Relaxed structures from a DFT study of these cases:
- MoF6 adsorbed on a full inhibitor layer of ethanol (bound by EtOH + OH* → C2H5O* + H2O; 5.4 per nm²) on amorphous Al2O3 with 7.2 OH per nm²
- the reaction [C2H5O]* + MoF6 → F* + [C2H5O]MoF5 at a full inhibitor layer of ethanol (bound by EtOH + OH* → C2H5O* + H2O; 5.4 per nm²) on amorphous Al2O3 with 7.2 OH per nm²
- the reaction O-H* + MoF6 → O-MoF5* + HF at a full inhibitor layer of ethanol (bound by EtOH + OH* → C2H5O* + H2O; 5.4 per nm²) on amorphous Al2O3 with 7.2 OH per nm²
- the reaction MoF6 → MoF5* + F* at a full inhibitor layer of ethanol (bound by EtOH + OH* → C2H5O* + H2O; 5.4 per nm²) on amorphous Al2O3 with 7.2 OH per nm²
- MoF6 adsorbed on a full inhibitor layer of ethanol (bound by EtOH + OH* → C2H5O* + H2O; 5.4 per nm²), less one molecule per cell, on amorphous Al2O3 with 7.2 OH per nm²
- the reaction [C2H5O]* + MoF6 → F* + [C2H5O]MoF5 at a full inhibitor layer of ethanol (bound by EtOH + OH* → C2H5O* + H2O; 5.4 per nm²), less one molecule per cell, on amorphous Al2O3 with 7.2 OH per nm²
- the reaction O-H* + MoF6 → O-MoF5* + HF at a full inhibitor layer of ethanol (bound by EtOH + OH* → C2H5O* + H2O; 5.4 per nm²), less one molecule per cell, on amorphous Al2O3 with 7.2 OH per nm²
- the reaction MoF6 → MoF5* + F* at a full inhibitor layer of ethanol (bound by EtOH + OH* → C2H5O* + H2O; 5.4 per nm²), less one molecule per cell, on amorphous Al2O3 with 7.2 OH per nm²

They can include metastable forms and reference structures, such as a clean host or a free molecule. Learned potentials proposed many of the starting structures, and made any amorphous part.

A slab (Al36C12F6H38MoO61), relaxed in r2SCAN+rVV10 with the first 52 atoms held:
154
Lattice="10.3634 0 0 -0.0736 10.699 0 0 0 30" pbc="T T F"
H 0.559 4.656 6
H 9.607 0.713 6.199
H 5.632 10.403 6.731
O 0.467 5.129 6.829
O 9.748 10.666 6.761
H 9.216 6.821 7.071
O 5.081 10.394 7.52
H 5.85 3.325 7.611
H 1.074 0.032 7.696
O 8.667 6.339 7.703
O 9.895 2.857 7.856
O 7.309 9.059 7.923
O 7.394 1.112 8.008
O 5.21 2.731 8.013
O 2.407 3.369 8.13
Al 9.449 4.684 8.081
Al 1.776 5.05 8.104
O 2.843 6.349 8.106
Al 8.641 10.293 8.097
O 1.708 0.529 8.281
Al 1.059 2.227 8.485
Al 5.694 1.061 8.626
O 7.882 4.029 8.639
O 9.609 8.793 8.656
Al 8.473 2.212 8.85
Al 5.698 9.097 8.78
Al 8.071 7.672 8.858
O 3.776 9.044 9.201
Al 3.864 3.176 9.336
O 0.419 4.942 9.326
O 9.387 0.712 9.424
Al 3.141 7.388 9.432
O 4.031 1.361 9.509
O 6.329 7.542 9.528
Al 2.936 10.63 9.5
O 5.972 10.427 9.972
Al 6.879 4.149 10.114
O 0.801 2.328 10.245
O 5.134 4.168 10.174
Al 10.305 8.272 10.16
O 1.593 7.613 10.329
O 9.011 7.104 10.36
O 7.605 2.534 10.503
O 2.728 4.054 10.619
Al 0.226 0.58 10.739
O 4.096 6.629 10.674
Al 0.954 4.024 10.781
O 1.936 10.629 10.955
O 7.274 5.504 11.122
Al 5.875 6.843 11.183
O 9.971 9.604 11.252
Al 4.009 4.947 11.604
Al 5.867 10.063 11.616
Al 8.944 5.992 11.768
O 10.151 4.6 12.007
Al 7.965 1.809 12.097
Al 1.863 7.22 12.073
O 9.699 1.29 12.203
O 6.325 8.429 12.222
O 4.349 10.505 12.449
O 0.147 7.348 12.454
O 6.81 0.526 12.577
O 2.469 5.644 12.617
O 5.223 5.951 12.621
Al 2.557 10.361 12.648
O 4.422 3.574 12.771
Al 9.912 8.935 12.87
O 2.636 8.508 13.074
O 7.496 3.032 13.209
O 2.196 1.35 13.347
O 8.538 5.854 13.494
O 0.734 10.123 13.602
Al 0.254 1.314 13.738
Al 3.417 2.522 13.735
Al 5.938 3.333 13.817
Al 5.405 0.283 13.922
Al 9.786 4.543 13.908
Al 7.034 8.55 13.925
O 8.69 8.897 14.027
O 0.132 2.963 14.341
Al 2.308 5.41 14.342
Al 5.195 6.124 14.314
O 4.944 1.886 14.442
H 0.853 9.877 14.541
O 0.656 5.721 14.762
O 6.497 7.158 14.84
O 3.834 9.97 14.843
O 6.485 10.012 14.831
O 2.827 3.787 14.878
O 6.038 4.709 14.943
O 3.569 6.595 14.889
Al 3.014 8.315 14.86
O 9.39 0.853 14.997
Al 7.699 5.667 15.04
O 8.693 4.241 15.404
Al 7.975 0.053 15.71
Al 9.176 2.567 15.744
O 1.349 8.284 15.667
H 3.808 10.356 15.729
O 7.452 1.782 16.107
Al 0.22 6.807 16.14
F 1.537 10.675 16.137
H 2.557 2.22 16.215
C 2.467 3.31 16.228
O 8.792 6.661 16.223
H 1.422 3.553 16.38
H 4.718 1.622 16.713
O 3.351 8.443 16.838
H 5.404 8.589 16.909
H 4.413 3.849 16.965
H 6.492 3.267 17.14
C 3.365 3.955 17.244
H 7.032 6.374 17.242
O 7.839 9.843 17.175
C 6.724 2.203 17.268
O 9.805 2.379 17.349
H 3.109 5.006 17.339
F 1.173 6.041 17.306
H 5.695 0.33 17.432
Mo 1.658 9.263 17.421
C 5.462 1.394 17.472
H 4.853 6.234 17.465
C 8.054 6.699 17.478
F -0.011 8.227 17.52
C 4.579 8.372 17.596
H 7.98 7.74 17.781
H 7.381 2.114 18.138
F 2.938 10.477 18.09
H 3.21 3.487 18.217
H 8.711 4.769 18.167
C 4.694 7 18.221
H 0.518 3.879 18.271
H 5.024 1.605 18.449
H 1.216 2.257 18.358
C 0.265 2.815 18.383
H 4.544 9.151 18.356
F 0.577 10.396 18.384
C 8.634 5.793 18.536
C 8.191 10.125 18.512
H 8.63 0.452 18.603
H 3.796 6.755 18.787
H 9.022 9.479 18.805
H 9.623 6.123 18.855
H 5.543 6.998 18.906
F 1.99 8.342 18.983
H 7.978 5.799 19.411
H 6.716 8.842 19.446
H 6.218 10.539 19.375
C 7.07 9.874 19.508
C 9.998 2.599 19.749
H 9.027 3.095 19.812
H 9.86 1.536 19.951
H 0.28 3.012 20.529
H 7.458 10.026 20.518

A slab (Al36C12H38O61), relaxed in r2SCAN+rVV10 with the first 52 atoms held:
147
Lattice="10.3634 0 0 -0.0736 10.699 0 0 0 27.5" pbc="T T F"
H 0.559 4.656 6
H 9.607 0.713 6.199
H 5.632 10.403 6.731
O 0.467 5.129 6.829
O 9.748 10.666 6.761
H 9.216 6.821 7.071
O 5.081 10.394 7.52
H 5.85 3.325 7.611
H 1.074 0.032 7.696
O 8.667 6.339 7.703
O 9.895 2.857 7.856
O 7.309 9.059 7.923
O 7.394 1.112 8.008
O 5.21 2.731 8.013
O 2.407 3.369 8.13
Al 9.449 4.684 8.081
Al 1.776 5.05 8.104
O 2.843 6.349 8.106
Al 8.641 10.293 8.097
O 1.708 0.529 8.281
Al 1.059 2.227 8.485
Al 5.694 1.061 8.626
O 7.882 4.029 8.639
O 9.609 8.793 8.656
Al 8.473 2.212 8.85
Al 5.698 9.097 8.78
Al 8.071 7.672 8.858
O 3.776 9.044 9.201
Al 3.864 3.176 9.336
O 0.419 4.942 9.326
O 9.387 0.712 9.424
Al 3.141 7.388 9.432
O 4.031 1.361 9.509
O 6.329 7.542 9.528
Al 2.936 10.63 9.5
O 5.972 10.427 9.972
Al 6.879 4.149 10.114
O 0.801 2.328 10.245
O 5.134 4.168 10.174
Al 10.305 8.272 10.16
O 1.593 7.613 10.329
O 9.011 7.104 10.36
O 7.605 2.534 10.503
O 2.728 4.054 10.619
Al 0.226 0.58 10.739
O 4.096 6.629 10.674
Al 0.954 4.024 10.781
O 1.936 10.629 10.955
O 7.274 5.504 11.122
Al 5.875 6.843 11.183
O 9.971 9.604 11.252
Al 4.009 4.947 11.604
Al 5.878 10.107 11.635
Al 8.896 5.928 11.705
O 10.085 4.57 11.967
Al 7.992 1.818 12.095
Al 1.995 7.278 12.084
O 9.707 1.302 12.199
O 6.373 8.451 12.207
O 4.376 10.55 12.473
O 6.854 0.549 12.596
O 2.486 5.643 12.582
O 5.233 5.967 12.616
O 0.296 7.443 12.688
Al 2.543 10.413 12.697
O 4.488 3.583 12.754
Al 10.101 9.147 12.909
O 2.744 8.54 13.066
O 7.563 3.124 13.155
O 2.272 1.477 13.29
O 8.648 5.952 13.512
O 0.885 10.26 13.531
Al 0.338 1.241 13.727
Al 3.499 2.559 13.748
Al 5.986 3.351 13.791
Al 9.744 4.367 13.853
Al 7.084 8.529 13.899
Al 5.374 0.259 13.994
O 8.83 8.608 13.971
Al 2.282 5.417 14.313
Al 5.128 6.173 14.313
O 0.144 2.877 14.362
O 5.032 1.92 14.475
Al 9.962 7.07 14.48
O 0.593 5.539 14.587
O 6.494 7.15 14.79
O 6.583 9.995 14.812
O 3.808 10.072 14.847
O 2.883 3.823 14.886
O 6.009 4.732 14.918
O 3.5 6.615 14.873
Al 2.827 8.378 14.941
O 9.388 0.813 14.966
Al 7.633 5.625 15.042
O 0.981 8.097 15.195
O 8.624 4.174 15.336
Al 8.02 0.04 15.738
Al 9.213 2.525 15.737
H 3.684 10.339 15.768
O 8.843 6.715 15.92
H 0.828 8.436 16.087
O 7.519 1.725 16.217
C 2.555 3.361 16.237
H 2.799 2.293 16.277
H 1.478 3.45 16.362
O 2.917 8.573 16.713
H 4.914 1.256 16.931
H 4.913 9.122 16.945
H 4.411 4.113 17.013
H 6.434 3.21 17.106
O 8.236 9.695 17.068
C 3.346 4.144 17.249
H 0.322 5.21 17.235
O 9.947 2.523 17.286
H 3.027 5.187 17.271
C 8.992 6.514 17.332
C 6.799 2.208 17.352
H 4.801 6.7 17.411
H 0.767 6.903 17.527
C 4.059 8.726 17.52
H 8.313 5.703 17.629
C 5.656 1.294 17.731
C 0.03 6.127 17.745
H 8.653 7.427 17.823
H 9.772 0.192 17.929
H 6.02 0.284 17.929
H 10.03 9.161 17.939
C 9.226 9.908 18.048
H 7.5 2.304 18.186
H 3.195 3.724 18.244
C 4.507 7.428 18.169
H 3.843 9.462 18.31
C 0.28 2.622 18.473
H 0.956 3.49 18.46
H 0.923 1.736 18.617
H 5.164 1.661 18.634
H 0.049 5.949 18.824
H 3.702 6.996 18.768
H 5.369 7.61 18.817
C 8.629 9.79 19.439
H 9.094 3.652 19.563
H 8.18 8.805 19.583
H 7.844 10.537 19.578
C 9.728 2.769 19.677
H 9.085 1.895 19.789
H 9.391 9.941 20.208
H 10.314 2.882 20.593

A slab (Al36C12H38O61), relaxed in r2SCAN+rVV10 with the first 52 atoms held:
147
Lattice="10.3634 0 0 -0.0736 10.699 0 0 0 27.5" pbc="T T F"
H 0.559 4.656 6
H 9.607 0.713 6.199
H 5.632 10.403 6.731
O 0.467 5.129 6.829
O 9.748 10.666 6.761
H 9.216 6.821 7.071
O 5.081 10.394 7.52
H 5.85 3.325 7.611
H 1.074 0.032 7.696
O 8.667 6.339 7.703
O 9.895 2.857 7.856
O 7.309 9.059 7.923
O 7.394 1.112 8.008
O 5.21 2.731 8.013
O 2.407 3.369 8.13
Al 9.449 4.684 8.081
Al 1.776 5.05 8.104
O 2.843 6.349 8.106
Al 8.641 10.293 8.097
O 1.708 0.529 8.281
Al 1.059 2.227 8.485
Al 5.694 1.061 8.626
O 7.882 4.029 8.639
O 9.609 8.793 8.656
Al 8.473 2.212 8.85
Al 5.698 9.097 8.78
Al 8.071 7.672 8.858
O 3.776 9.044 9.201
Al 3.864 3.176 9.336
O 0.419 4.942 9.326
O 9.387 0.712 9.424
Al 3.141 7.388 9.432
O 4.031 1.361 9.509
O 6.329 7.542 9.528
Al 2.936 10.63 9.5
O 5.972 10.427 9.972
Al 6.879 4.149 10.114
O 0.801 2.328 10.245
O 5.134 4.168 10.174
Al 10.305 8.272 10.16
O 1.593 7.613 10.329
O 9.011 7.104 10.36
O 7.605 2.534 10.503
O 2.728 4.054 10.619
Al 0.226 0.58 10.739
O 4.096 6.629 10.674
Al 0.954 4.024 10.781
O 1.936 10.629 10.955
O 7.274 5.504 11.122
Al 5.875 6.843 11.183
O 9.971 9.604 11.252
Al 4.009 4.947 11.604
Al 5.878 10.114 11.639
Al 8.897 5.926 11.7
O 10.086 4.572 11.963
Al 8.001 1.816 12.097
Al 2.003 7.273 12.082
O 9.716 1.296 12.202
O 6.37 8.456 12.209
O 4.38 10.564 12.482
O 6.866 0.545 12.599
O 2.493 5.641 12.596
O 5.228 5.972 12.621
O 0.298 7.435 12.672
Al 2.551 10.418 12.684
O 4.497 3.58 12.751
Al 10.115 9.147 12.903
O 2.748 8.545 13.056
O 7.585 3.124 13.165
O 2.284 1.475 13.299
O 8.644 5.941 13.506
O 0.901 10.255 13.534
Al 0.358 1.242 13.728
Al 3.518 2.553 13.758
Al 5.998 3.356 13.785
Al 9.735 4.368 13.85
Al 7.091 8.531 13.899
Al 5.392 0.246 14.014
O 8.839 8.607 13.952
O 0.141 2.883 14.341
Al 2.282 5.407 14.33
Al 5.124 6.179 14.321
Al 9.961 7.065 14.446
O 5.058 1.918 14.473
O 0.59 5.537 14.594
O 6.498 7.151 14.788
O 6.625 9.997 14.829
O 2.905 3.819 14.9
O 6.012 4.734 14.915
O 3.489 6.622 14.9
Al 2.839 8.396 14.926
O 3.898 10.028 14.871
O 9.425 0.811 14.978
Al 7.632 5.631 15.055
O 0.979 8.072 15.185
O 8.631 4.183 15.363
Al 9.222 2.522 15.721
Al 8.073 0.014 15.751
H 3.895 10.101 15.845
O 8.846 6.757 15.888
H 0.74 8.61 15.951
O 7.554 1.695 16.228
C 2.598 3.311 16.246
H 2.889 2.254 16.256
H 1.52 3.347 16.383
O 3.004 8.754 16.671
H 5.632 2.055 16.848
H 4.433 4.069 17.092
O 8.398 9.676 17.066
C 6.653 2.194 17.217
O 10.1 2.463 17.225
H 9.879 5.61 17.247
C 9.25 6.503 17.23
H 6.822 3.274 17.295
C 3.359 4.091 17.285
H 3.035 5.133 17.306
H 4.731 6.907 17.542
H 2.212 7.029 17.493
H 0.037 9.378 17.529
H 9.839 7.352 17.582
H 7.423 5.472 17.742
H 9.881 0.297 17.844
C 2.83 7.902 17.766
C 9.517 9.94 17.889
H 7.404 7.229 18.044
C 8.018 6.328 18.088
H 0.482 4.107 18.22
H 3.165 3.662 18.27
C 4.169 7.439 18.314
C 10.169 3.247 18.373
H 6.644 0.45 18.486
C 6.833 1.523 18.559
H 9.187 3.681 18.629
H 4.764 8.302 18.621
H 2.275 8.431 18.556
H 7.85 1.663 18.928
H 8.286 6.125 19.127
H 4.045 6.777 19.175
H 1.288 1.993 19.306
H 6.135 1.951 19.284
C 9.255 9.538 19.328
H 9.013 8.478 19.407
C 0.324 2.444 19.555
H 8.416 10.103 19.738
H 10.001 1.637 19.815
H 10.137 9.736 19.943
H 0.453 3.084 20.432

A slab (Al36C12F6H38MoO61), relaxed in r2SCAN+rVV10 with the first 52 atoms held:
154
Lattice="10.3634 0 0 -0.0736 10.699 0 0 0 30" pbc="T T F"
H 0.559 4.656 6
H 9.607 0.713 6.199
H 5.632 10.403 6.731
O 0.467 5.129 6.829
O 9.748 10.666 6.761
H 9.216 6.821 7.071
O 5.081 10.394 7.52
H 5.85 3.325 7.611
H 1.074 0.032 7.696
O 8.667 6.339 7.703
O 9.895 2.857 7.856
O 7.309 9.059 7.923
O 7.394 1.112 8.008
O 5.21 2.731 8.013
O 2.407 3.369 8.13
Al 9.449 4.684 8.081
Al 1.776 5.05 8.104
O 2.843 6.349 8.106
Al 8.641 10.293 8.097
O 1.708 0.529 8.281
Al 1.059 2.227 8.485
Al 5.694 1.061 8.626
O 7.882 4.029 8.639
O 9.609 8.793 8.656
Al 8.473 2.212 8.85
Al 5.698 9.097 8.78
Al 8.071 7.672 8.858
O 3.776 9.044 9.201
Al 3.864 3.176 9.336
O 0.419 4.942 9.326
O 9.387 0.712 9.424
Al 3.141 7.388 9.432
O 4.031 1.361 9.509
O 6.329 7.542 9.528
Al 2.936 10.63 9.5
O 5.972 10.427 9.972
Al 6.879 4.149 10.114
O 0.801 2.328 10.245
O 5.134 4.168 10.174
Al 10.305 8.272 10.16
O 1.593 7.613 10.329
O 9.011 7.104 10.36
O 7.605 2.534 10.503
O 2.728 4.054 10.619
Al 0.226 0.58 10.739
O 4.096 6.629 10.674
Al 0.954 4.024 10.781
O 1.936 10.629 10.955
O 7.274 5.504 11.122
Al 5.875 6.843 11.183
O 9.971 9.604 11.252
Al 4.009 4.947 11.604
Al 8.889 5.942 11.684
Al 5.899 10.146 11.709
O 10.096 4.618 11.962
Al 8.123 1.737 12.084
Al 1.961 7.297 12.069
O 9.857 1.295 12.234
O 6.315 8.409 12.188
O 7.227 0.317 12.425
O 2.452 5.656 12.533
O 5.214 5.944 12.607
O 0.276 7.496 12.696
Al 2.539 10.407 12.663
O 4.499 3.562 12.762
O 4.427 10.502 12.787
Al 10.033 9.228 12.899
O 2.769 8.512 13.074
O 2.307 1.457 13.174
O 7.597 2.916 13.314
O 8.636 5.97 13.493
O 0.928 10.188 13.567
Al 3.491 2.524 13.734
Al 5.976 3.257 13.815
Al 9.766 4.462 13.835
Al 7.045 8.556 13.836
Al 0.494 1.218 13.89
O 8.802 8.626 13.978
Al 2.258 5.387 14.229
O 0.037 2.919 14.255
Al 5.118 6.139 14.293
Al 9.927 7.134 14.448
Al 5.064 0.1 14.531
O 4.973 1.875 14.495
O 0.599 5.623 14.603
O 6.465 7.152 14.749
O 9.234 0.788 14.812
O 2.855 3.832 14.825
O 6.531 9.965 14.808
O 6.009 4.704 14.893
O 3.461 6.556 14.87
Al 2.749 8.245 14.89
Al 7.601 5.665 15.024
Al 8.945 2.508 15.344
O 0.94 8.148 15.276
O 8.625 4.251 15.355
H 0.667 9.069 15.42
O 3.726 9.689 15.377
F 1.341 1.141 15.554
Al 7.964 0.018 15.717
O 8.812 6.782 15.886
O 7.473 1.739 16.196
H 1.447 3.271 16.179
C 2.407 3.758 16.213
F 5.1 0.43 16.518
H 2.264 4.789 16.548
H 0.466 1.759 16.583
H 3.543 2.042 16.769
O 2.97 8.142 16.895
O 10.025 2.271 16.956
H 4.376 3.589 17.002
O 8.33 9.705 17.038
C 3.419 3.075 17.073
H 1.718 6.581 17.099
H 5.839 2.4 17.236
H 9.754 5.553 17.236
C 9.163 6.474 17.227
C 6.913 2.338 17.373
H 7.301 3.361 17.425
H 10.291 9.176 17.403
Mo 3.912 9.779 17.418
H 4.108 5.813 17.495
F 5.498 8.844 17.508
F 2.291 10.659 17.487
H 9.773 7.286 17.621
H 7.279 5.501 17.65
C 2.416 7.125 17.738
H 9.976 0.136 17.778
C 9.497 9.821 17.813
H 0.551 3.907 17.872
C 7.898 6.319 18.043
H 7.318 7.242 18.009
H 3.097 3.086 18.116
C 10.281 3.053 18.131
C 3.501 6.232 18.299
H 9.316 3.455 18.443
H 1.838 7.6 18.531
H 6.849 0.556 18.576
C 7.227 1.573 18.635
F 4.497 0.339 18.708
H 8.298 1.524 18.816
H 3.041 5.407 18.848
H 1.46 1.736 18.873
H 4.149 6.779 18.978
H 8.124 6.072 19.083
F 3.469 8.978 19.056
C 0.559 2.236 19.229
H 8.886 8.413 19.344
C 9.261 9.433 19.263
H 6.747 2.064 19.486
H 10.246 1.473 19.615
H 8.525 10.089 19.729
H 10.197 9.504 19.825
H 0.834 2.895 20.056

A slab (Al36C12F5H37MoO61), relaxed in r2SCAN+rVV10 with the first 52 atoms held:
152
Lattice="10.3634 0 0 -0.0736 10.699 0 0 0 30" pbc="T T F"
H 0.559 4.656 6
H 9.607 0.713 6.199
H 5.632 10.403 6.731
O 0.467 5.129 6.829
O 9.748 10.666 6.761
H 9.216 6.821 7.071
O 5.081 10.394 7.52
H 5.85 3.325 7.611
H 1.074 0.032 7.696
O 8.667 6.339 7.703
O 9.895 2.857 7.856
O 7.309 9.059 7.923
O 7.394 1.112 8.008
O 5.21 2.731 8.013
O 2.407 3.369 8.13
Al 9.449 4.684 8.081
Al 1.776 5.05 8.104
O 2.843 6.349 8.106
Al 8.641 10.293 8.097
O 1.708 0.529 8.281
Al 1.059 2.227 8.485
Al 5.694 1.061 8.626
O 7.882 4.029 8.639
O 9.609 8.793 8.656
Al 8.473 2.212 8.85
Al 5.698 9.097 8.78
Al 8.071 7.672 8.858
O 3.776 9.044 9.201
Al 3.864 3.176 9.336
O 0.419 4.942 9.326
O 9.387 0.712 9.424
Al 3.141 7.388 9.432
O 4.031 1.361 9.509
O 6.329 7.542 9.528
Al 2.936 10.63 9.5
O 5.972 10.427 9.972
Al 6.879 4.149 10.114
O 0.801 2.328 10.245
O 5.134 4.168 10.174
Al 10.305 8.272 10.16
O 1.593 7.613 10.329
O 9.011 7.104 10.36
O 7.605 2.534 10.503
O 2.728 4.054 10.619
Al 0.226 0.58 10.739
O 4.096 6.629 10.674
Al 0.954 4.024 10.781
O 1.936 10.629 10.955
O 7.274 5.504 11.122
Al 5.875 6.843 11.183
O 9.971 9.604 11.252
Al 4.009 4.947 11.604
Al 8.893 5.925 11.695
Al 5.913 10.15 11.709
O 10.083 4.569 11.962
Al 8.077 1.793 12.065
Al 1.968 7.253 12.062
O 9.812 1.331 12.205
O 6.338 8.421 12.198
O 7.176 0.393 12.459
O 2.462 5.626 12.558
O 5.21 5.955 12.612
O 4.492 3.568 12.748
O 0.273 7.435 12.668
Al 2.544 10.385 12.684
O 4.43 10.501 12.754
Al 10.063 9.15 12.893
O 2.738 8.501 13.057
O 7.605 3.082 13.156
O 2.307 1.406 13.35
O 8.628 5.928 13.501
O 0.894 10.204 13.549
Al 3.527 2.528 13.745
Al 0.381 1.221 13.75
Al 6.012 3.288 13.771
Al 9.713 4.343 13.838
Al 7.06 8.529 13.866
O 8.817 8.588 13.965
O 0.166 2.878 14.347
Al 2.246 5.334 14.264
Al 5.119 6.131 14.306
O 5.04 1.887 14.448
Al 9.915 7.053 14.443
Al 5.135 0.113 14.48
O 0.577 5.551 14.582
O 6.465 7.137 14.771
O 6.597 9.979 14.814
O 2.863 3.782 14.861
O 6.011 4.692 14.89
O 3.45 6.543 14.878
Al 2.743 8.228 14.872
O 9.44 0.791 14.981
Al 7.613 5.602 15.041
O 0.929 8.085 15.236
O 8.641 4.168 15.346
O 3.725 9.718 15.25
H 0.603 8.918 15.61
Al 8.044 0.036 15.741
Al 9.262 2.514 15.732
O 8.806 6.732 15.882
C 2.408 3.444 16.222
O 7.609 1.725 16.256
H 2.206 2.376 16.252
F 5.05 0.476 16.447
H 1.449 3.939 16.367
F 2.016 0.205 16.534
O 2.923 8.278 16.854
O 8.366 9.665 17.035
H 5.885 2.451 17.075
H 4.375 3.327 17.06
H 3.655 4.933 17.138
O 10.115 2.482 17.245
C 3.446 3.867 17.219
H 2.066 6.475 17.167
C 9.128 6.502 17.247
Mo 3.507 10.124 17.218
H 9.727 5.59 17.324
C 6.928 2.341 17.355
H 7.35 3.344 17.47
H -0.004 9.346 17.489
H 9.716 7.346 17.606
H 7.233 5.547 17.665
H 9.863 0.265 17.829
C 2.378 7.322 17.783
C 9.485 9.912 17.863
C 7.843 6.383 18.038
H 7.27 7.308 17.957
F 4.934 9.351 18.1
F 3.698 0.977 18.248
H 3.092 3.649 18.228
H 0.538 4.104 18.249
H 1.486 7.755 18.238
C 10.263 3.214 18.414
H 4.329 6.607 18.381
H 6.655 0.556 18.536
C 7.052 1.566 18.643
F 2.443 9.712 18.7
H 9.297 3.611 18.773
C 3.386 6.915 18.834
H 8.096 1.498 18.95
H 8.045 6.174 19.091
H 1.478 1.946 19.157
C 9.233 9.492 19.299
H 6.487 2.074 19.429
H 2.979 6.069 19.39
H 8.984 8.433 19.368
C 0.536 2.373 19.508
H 3.585 7.726 19.53
H 8.401 10.054 19.724
H 10.248 1.546 19.794
H 10.125 9.678 19.902
H 0.732 2.976 20.399

A slab (Al36C12H38O61), relaxed in r2SCAN+rVV10 with the first 52 atoms held:
147
Lattice="10.3634 0 0 -0.0736 10.699 0 0 0 27.5" pbc="T T F"
H 0.559 4.656 6
H 9.607 0.713 6.199
H 5.632 10.403 6.731
O 0.467 5.129 6.829
O 9.748 10.666 6.761
H 9.216 6.821 7.071
O 5.081 10.394 7.52
H 5.85 3.325 7.611
H 1.074 0.032 7.696
O 8.667 6.339 7.703
O 9.895 2.857 7.856
O 7.309 9.059 7.923
O 7.394 1.112 8.008
O 5.21 2.731 8.013
O 2.407 3.369 8.13
Al 9.449 4.684 8.081
Al 1.776 5.05 8.104
O 2.843 6.349 8.106
Al 8.641 10.293 8.097
O 1.708 0.529 8.281
Al 1.059 2.227 8.485
Al 5.694 1.061 8.626
O 7.882 4.029 8.639
O 9.609 8.793 8.656
Al 8.473 2.212 8.85
Al 5.698 9.097 8.78
Al 8.071 7.672 8.858
O 3.776 9.044 9.201
Al 3.864 3.176 9.336
O 0.419 4.942 9.326
O 9.387 0.712 9.424
Al 3.141 7.388 9.432
O 4.031 1.361 9.509
O 6.329 7.542 9.528
Al 2.936 10.63 9.5
O 5.972 10.427 9.972
Al 6.879 4.149 10.114
O 0.801 2.328 10.245
O 5.134 4.168 10.174
Al 10.305 8.272 10.16
O 1.593 7.613 10.329
O 9.011 7.104 10.36
O 7.605 2.534 10.503
O 2.728 4.054 10.619
Al 0.226 0.58 10.739
O 4.096 6.629 10.674
Al 0.954 4.024 10.781
O 1.936 10.629 10.955
O 7.274 5.504 11.122
Al 5.875 6.843 11.183
O 9.971 9.604 11.252
Al 4.009 4.947 11.604
Al 5.88 10.111 11.636
Al 8.897 5.927 11.701
O 10.087 4.572 11.964
Al 8.001 1.814 12.095
Al 2.002 7.271 12.084
O 9.718 1.303 12.2
O 6.373 8.454 12.21
O 4.384 10.567 12.475
O 6.87 0.537 12.6
O 2.496 5.641 12.604
O 5.228 5.973 12.621
O 4.488 3.578 12.746
O 0.299 7.436 12.675
Al 2.555 10.421 12.686
Al 10.117 9.147 12.905
O 7.572 3.124 13.15
O 2.748 8.547 13.054
O 2.286 1.479 13.297
O 8.646 5.949 13.506
O 0.901 10.259 13.535
Al 0.362 1.249 13.725
Al 3.517 2.556 13.767
Al 5.99 3.367 13.767
Al 9.744 4.372 13.85
Al 7.095 8.534 13.898
Al 5.4 0.252 14.006
O 8.843 8.608 13.962
Al 2.285 5.408 14.34
Al 5.122 6.19 14.321
O 0.153 2.887 14.35
O 5.067 1.924 14.47
Al 9.961 7.065 14.456
O 0.592 5.54 14.594
O 6.502 7.155 14.788
O 6.629 9.999 14.832
O 2.919 3.825 14.914
O 6.004 4.739 14.907
O 3.49 6.634 14.903
Al 2.835 8.404 14.923
O 3.891 10.042 14.852
O 9.413 0.824 14.959
Al 7.628 5.629 15.047
O 0.978 8.074 15.189
O 8.61 4.171 15.331
Al 8.085 0.008 15.749
Al 9.224 2.53 15.716
H 3.866 10.129 15.825
O 8.857 6.726 15.906
H 0.736 8.625 15.944
O 7.594 1.672 16.3
H 3.083 2.305 16.308
C 2.689 3.328 16.283
H 1.615 3.282 16.46
H 5.905 2.78 16.642
O 2.996 8.792 16.664
H 4.463 4.297 17.044
O 8.47 9.659 17.037
H 5.392 0.367 17.157
C 6.602 2.159 17.206
O 10.144 2.609 17.197
H 9.841 5.475 17.226
C 9.263 6.407 17.237
C 3.403 4.196 17.283
H 2.963 5.193 17.322
H 4.74 6.955 17.536
H 2.22 7.087 17.535
H 9.902 7.212 17.607
H 0.055 9.229 17.591
H 10.066 0.227 17.693
H 7.393 5.455 17.75
C 2.846 7.963 17.779
C 5.867 1.027 17.889
H 7.091 2.797 17.949
C 9.591 9.915 17.851
C 8.027 6.281 18.101
H 7.452 7.207 18.067
H 3.307 3.753 18.276
C 4.196 7.506 18.307
H 6.545 0.417 18.487
H 5.083 1.423 18.538
C 9.703 2.758 18.512
H 9.065 3.652 18.622
H 4.8 8.373 18.585
H 2.31 8.508 18.57
H 9.087 1.899 18.824
H 8.291 6.058 19.137
H 1.083 3.796 19.231
H 4.086 6.862 19.184
H 1.192 2.032 19.334
C 9.26 9.707 19.317
C 0.522 2.887 19.455
H 8.912 8.687 19.494
H 8.467 10.39 19.631
H 10.137 9.891 19.943
H 0.196 2.932 20.497
